Crystal record: K2ZrH6 (P-62m)

K2ZrH6 was derived from K2HfH6 (P-62m; itself a constructed crystal) by replacing Hf by Zr.

Method
Structure relaxed by r2SCAN in our DFT code. Relaxed separately: the hybrid HSE06 (VASP) and PBEsol (our DFT code).

Computing times, on virtual CPUs of a shared AMD EPYC server
Method | k-points | One run
r2SCAN (our DFT code) | 4×4×7 | 15 s on 1 CPU
PBEsol (our DFT code) | 4×4×7 | 12 s on 1 CPU
MS2 (GPAW) | 4×4×7 | not given
DD-r2SCANH (VASP) | 3×3×4 | not given
HSE06 (VASP) | 3×3×5 | not given
RPA@r2SCAN (VASP) | n/a | not given
One run is the wall time to compute the 9-atom cell from scratch, at fixed geometry with those k-points, plus any analysis of its bands, orbitals and charges, which differs between methods. One run of DD-r2SCANH (VASP) leaves out the run for its permittivity. Semilocal runs correct the energies, forces and stresses of HSE06 (VASP) for a coarse k-mesh, and a single run's time leaves them out. The RPA's time for a cell covers about twenty starts of its program, on the primitive cell and several k-meshes, which count as one run.

The HSE06 k-mesh is coarse, which can put its gap about 0.05 eV off.

Structure
The crystal is hexagonal (P-62m). Its primitive cell in extended XYZ format, in Å:
9
Lattice="-3.1746 -5.4985 0 6.3491 0 0 0 0 3.3132" pbc="T T T"
H -0.628 -1.087 0
H 2.547 -4.411 0
H 1.255 0 0
H -2.188 -3.789 1.657
H 0.987 -1.709 1.657
H 4.375 0 1.657
K 3.175 -1.833 0
K 0 -3.666 0
Zr 0 0 1.657

Properties
Band gap (eV): r2SCAN gives 3.99, HSE06 gives 4.66, PBEsol gives 3.50
Formation energy (eV/atom): r2SCAN gives −0.429, HSE06 gives −0.388, PBEsol gives −0.389
Volume per atom (Å³): r2SCAN gives 12.85, HSE06 gives 12.90, PBEsol gives 12.55
Mean static permittivity: r2SCAN gives 7.2, PBEsol gives 7.4
Bulk modulus (GPa): HSE06 gives 38, PBEsol gives 38
Harmonic-mean electron mass (m_e): r2SCAN gives 1.508, HSE06 gives 1.447, PBEsol gives 1.538

In r2SCAN the gap is indirect; the valence edge is mainly H s and Zr d; the conduction edge is mainly Zr d. The hybrid DD-r2SCANH in the program VASP disagrees on the band gap, giving 5.84 eV.

Stability
At 0 K, r2SCAN finds no imaginary vibration at the zone centre. The RPA's numerical error is about 5 meV per atom in a crystal with a clear gap and 15 in one without, or at times three times that, so it doesn't resolve smaller differences. In RPA@r2SCAN (VASP), at the r2SCAN geometry, this crystal's formation energy from the elements is −0.380 eV/atom.